Relaxed structures: P21/m ZrTe3(001) on P-3m1 MgBr2(0001)

6 cells of ZrTe3(001) on 11 of MgBr2(0001), with [1-20] along [5-4-10]; the film is strained by +2.1% and −3.3% in the plane and +0.5% along its normal. The learned potential PET-MAD placed the film on the substrate, for up to three pairs of terminations. DFT then relaxed up to 6 Å on each side of the interface, with the rest of the substrate held and the rest of the film rigid, and the same atoms of each slab alone.

The interface (66 Br, 33 Mg, 72 Te and 24 Zr atoms), relaxed in r2SCAN+rVV10:
195
Lattice="-1.9118 9.9341 0 -13.3827 -3.3114 0 0 0 50.4" pbc="T T F"
Br -11.469 -2.206 7.137
Br -13.381 1.105 7.137
Br -9.557 1.105 7.137
Br -5.733 1.105 7.137
Br -1.91 1.105 7.137
Br -11.469 4.416 7.137
Br -7.645 4.416 7.137
Br -3.821 4.416 7.137
Br -9.557 7.728 7.137
Br -5.733 7.728 7.137
Br -1.91 7.728 7.137
Mg -11.471 0.002 8.64
Mg -7.647 0.002 8.64
Mg -3.823 0.002 8.64
Mg 0 0.002 8.64
Mg -13.382 3.314 8.64
Mg -9.559 3.314 8.64
Mg -5.735 3.314 8.64
Mg -1.912 3.314 8.64
Mg -11.471 6.625 8.64
Mg -7.647 6.625 8.64
Mg -3.823 6.625 8.64
Br -13.38 -1.103 10.135
Br -9.557 -1.103 10.135
Br -5.733 -1.103 10.135
Br -11.468 2.209 10.135
Br -7.645 2.209 10.135
Br -3.821 2.209 10.135
Br -13.38 5.52 10.135
Br -9.557 5.52 10.135
Br -5.733 5.52 10.135
Br -1.909 5.52 10.135
Br -3.821 8.832 10.135
Br -11.471 -2.208 13.395
Br -13.383 1.104 13.395
Br -9.559 1.104 13.395
Br -5.735 1.104 13.395
Br -1.912 1.104 13.395
Br -11.471 4.415 13.395
Br -7.647 4.415 13.395
Br -3.824 4.415 13.395
Br -9.559 7.726 13.395
Br -5.735 7.726 13.395
Br -1.912 7.726 13.395
Mg -11.471 0 14.892
Mg -7.647 0 14.892
Mg -3.824 0 14.892
Mg 0 0 14.892
Mg -13.383 3.311 14.892
Mg -9.559 3.311 14.892
Mg -5.735 3.311 14.892
Mg -1.912 3.311 14.892
Mg -11.471 6.623 14.892
Mg -7.647 6.623 14.892
Mg -3.824 6.623 14.892
Br -13.383 -1.104 16.39
Br -9.559 -1.104 16.39
Br -5.735 -1.104 16.39
Br -11.471 2.208 16.39
Br -7.647 2.208 16.39
Br -3.824 2.208 16.39
Br -13.383 5.519 16.39
Br -9.559 5.519 16.39
Br -5.735 5.519 16.39
Br -1.912 5.519 16.39
Br -3.824 8.83 16.39
Br -13.351 1.113 19.625
Br -5.755 1.09 19.645
Br -1.907 1.097 19.586
Br -3.832 4.406 19.592
Br -5.757 7.709 19.614
Br -1.891 7.728 19.597
Br -11.44 -2.2 19.658
Br -9.547 1.108 19.697
Br -11.447 4.425 19.684
Br -7.66 4.406 19.675
Br -9.564 7.721 19.693
Mg -13.38 -3.311 21.095
Mg -3.82 -0.011 21.096
Mg -13.377 3.32 21.136
Mg -5.726 3.303 21.137
Mg -1.907 3.313 21.072
Mg -3.818 6.619 21.077
Mg -11.468 0.006 21.171
Mg -7.641 -0.01 21.197
Mg -9.552 3.31 21.212
Mg -11.467 6.622 21.205
Mg -7.641 6.61 21.175
Br -13.413 -1.102 22.603
Br -3.795 2.197 22.59
Br -5.693 5.51 22.629
Br -1.917 5.521 22.579
Br -3.821 8.82 22.575
Br -9.57 -1.1 22.702
Br -5.702 -1.12 22.661
Br -11.488 2.218 22.683
Br -7.612 2.201 22.687
Br -13.416 5.524 22.652
Br -9.545 5.517 22.713
Te -6.125 0.305 26.321
Te -10.861 0.648 26.332
Te -8.996 3.058 26.327
Te -13.736 3.413 26.317
Te -2.283 4.696 26.331
Te -7.05 5.071 26.342
Te -11.843 5.81 26.324
Te -5.16 7.468 26.3
Te -9.901 7.828 26.332
Te -3.225 9.493 26.35
Te -12.792 -1.377 26.36
Te -4.185 2.321 26.385
Zr -10.394 -1.738 28.025
Zr -3.723 -0.087 28.022
Zr -13.267 1.025 28.019
Zr -6.596 2.68 28.029
Zr -9.452 5.44 28.023
Zr -2.76 7.091 28.01
Te -8.495 0.472 29.178
Te -1.802 2.127 29.179
Te -11.361 3.232 29.176
Te -4.672 4.889 29.177
Te -14.227 5.988 29.177
Te -7.539 7.647 29.176
Te -11.841 -0.361 30.242
Te -5.154 1.294 30.244
Te -8.023 4.058 30.247
Te -1.328 5.712 30.236
Te -10.886 6.812 30.245
Te -4.195 8.466 30.236
Zr -7.061 -0.912 31.391
Zr -0.37 0.744 31.391
Zr -9.929 1.848 31.391
Zr -3.238 3.503 31.391
Zr -12.797 4.607 31.391
Zr -6.105 6.263 31.391
Te -9.444 -0.583 33.057
Te -2.753 1.073 33.057
Te -7.573 1.49 33.127
Te -12.312 2.176 33.057
Te -0.882 3.146 33.127
Te -5.621 3.832 33.057
Te -10.441 4.25 33.127
Te -3.749 5.905 33.127
Te -8.489 6.591 33.057
Te -13.308 7.009 33.127
Te -1.797 8.247 33.057
Te -6.617 8.665 33.127
Te -11.86 -0.359 36.444
Te -5.168 1.297 36.444
Te -8.036 4.056 36.444
Te -1.344 5.712 36.444
Te -10.904 6.816 36.444
Te -4.212 8.472 36.444
Te -7.146 -1.031 36.524
Te -0.455 0.625 36.524
Te -10.014 1.728 36.524
Te -3.323 3.384 36.524
Te -12.882 4.488 36.524
Te -6.19 6.144 36.524
Zr -9.526 -0.708 38.191
Zr -2.835 0.948 38.191
Zr -12.394 2.052 38.191
Zr -5.702 3.707 38.191
Zr -8.57 6.467 38.191
Zr -1.879 8.123 38.191
Te -7.605 1.495 39.351
Te -0.913 3.151 39.351
Te -10.472 4.254 39.351
Te -3.781 5.91 39.351
Te -13.34 7.014 39.351
Te -6.649 8.67 39.351
Te -10.961 0.664 40.389
Te -4.269 2.32 40.389
Te -13.828 3.424 40.389
Te -7.137 5.079 40.389
Te -10.005 7.839 40.389
Te -3.313 9.495 40.389
Zr -12.864 -1.538 41.563
Zr -6.173 0.118 41.563
Zr -9.04 2.878 41.563
Zr -2.349 4.533 41.563
Zr -11.908 5.637 41.563
Zr -5.217 7.293 41.563
Te -8.568 0.461 43.22
Te -1.877 2.117 43.22
Te -11.436 3.221 43.22
Te -4.744 4.876 43.22
Te -14.304 5.98 43.22
Te -7.612 7.636 43.22
Te -10.486 -1.9 43.264
Te -3.794 -0.244 43.264
Te -13.353 0.86 43.264
Te -6.662 2.515 43.264
Te -9.53 5.275 43.264
Te -2.838 6.931 43.264

The strained slab of P21/m ZrTe3(001) alone (72 Te and 24 Zr atoms), relaxed in r2SCAN+rVV10:
96
Lattice="-1.9118 9.9341 0 -13.3827 -3.3114 0 0 0 30.24" pbc="T T F"
Te -12.797 -1.361 6.644
Te -6.104 0.297 6.641
Te -8.973 3.055 6.644
Te -2.28 4.712 6.641
Te -11.84 5.816 6.641
Te -5.15 7.47 6.644
Te -10.865 0.663 6.68
Te -4.172 2.32 6.683
Te -13.731 3.424 6.683
Te -7.041 5.079 6.681
Te -9.908 7.839 6.683
Te -3.217 9.494 6.68
Zr -10.405 -1.736 8.35
Zr -3.714 -0.081 8.35
Zr -13.273 1.023 8.35
Zr -6.582 2.679 8.35
Zr -9.45 5.438 8.35
Zr -2.758 7.094 8.35
Te -8.491 0.474 9.51
Te -1.8 2.13 9.51
Te -11.359 3.233 9.51
Te -4.668 4.889 9.51
Te -14.227 5.993 9.51
Te -7.536 7.648 9.51
Te -11.842 -0.361 10.572
Te -5.151 1.295 10.572
Te -8.018 4.055 10.572
Te -1.327 5.71 10.572
Te -10.886 6.814 10.572
Te -4.194 8.47 10.572
Zr -7.059 -0.91 11.721
Zr -0.368 0.745 11.721
Zr -9.927 1.849 11.721
Zr -3.236 3.505 11.721
Zr -12.795 4.609 11.721
Zr -6.103 6.264 11.721
Te -9.442 -0.582 13.388
Te -2.751 1.074 13.388
Te -12.31 2.178 13.388
Te -5.619 3.834 13.388
Te -8.487 6.593 13.388
Te -1.795 8.249 13.388
Te -7.571 1.492 13.458
Te -0.88 3.147 13.458
Te -10.439 4.251 13.458
Te -3.747 5.907 13.458
Te -13.306 7.011 13.458
Te -6.615 8.666 13.458
Te -11.857 -0.357 16.774
Te -5.166 1.298 16.774
Te -8.034 4.058 16.774
Te -1.342 5.714 16.774
Te -10.902 6.817 16.774
Te -4.21 8.473 16.774
Te -7.144 -1.029 16.855
Te -0.453 0.626 16.855
Te -10.012 1.73 16.855
Te -3.321 3.386 16.855
Te -12.88 4.49 16.855
Te -6.188 6.145 16.855
Zr -9.524 -0.706 18.521
Zr -2.833 0.95 18.521
Zr -12.392 2.053 18.521
Zr -5.7 3.709 18.521
Zr -8.568 6.468 18.521
Zr -1.877 8.124 18.521
Te -7.603 1.497 19.681
Te -0.911 3.152 19.681
Te -10.47 4.256 19.681
Te -3.779 5.912 19.681
Te -13.338 7.015 19.681
Te -6.647 8.671 19.681
Te -10.959 0.666 20.72
Te -4.267 2.322 20.72
Te -13.826 3.425 20.72
Te -7.135 5.081 20.72
Te -10.003 7.84 20.72
Te -3.311 9.496 20.72
Zr -12.862 -1.536 21.893
Zr -6.171 0.12 21.893
Zr -9.038 2.879 21.893
Zr -2.347 4.535 21.893
Zr -11.906 5.639 21.893
Zr -5.215 7.294 21.893
Te -10.484 -1.898 23.595
Te -3.792 -0.242 23.595
Te -8.566 0.463 23.55
Te -13.351 0.861 23.595
Te -1.875 2.119 23.55
Te -6.66 2.517 23.595
Te -11.434 3.222 23.55
Te -4.742 4.878 23.55
Te -9.528 5.276 23.595
Te -14.302 5.982 23.55
Te -2.836 6.932 23.595
Te -7.61 7.637 23.55
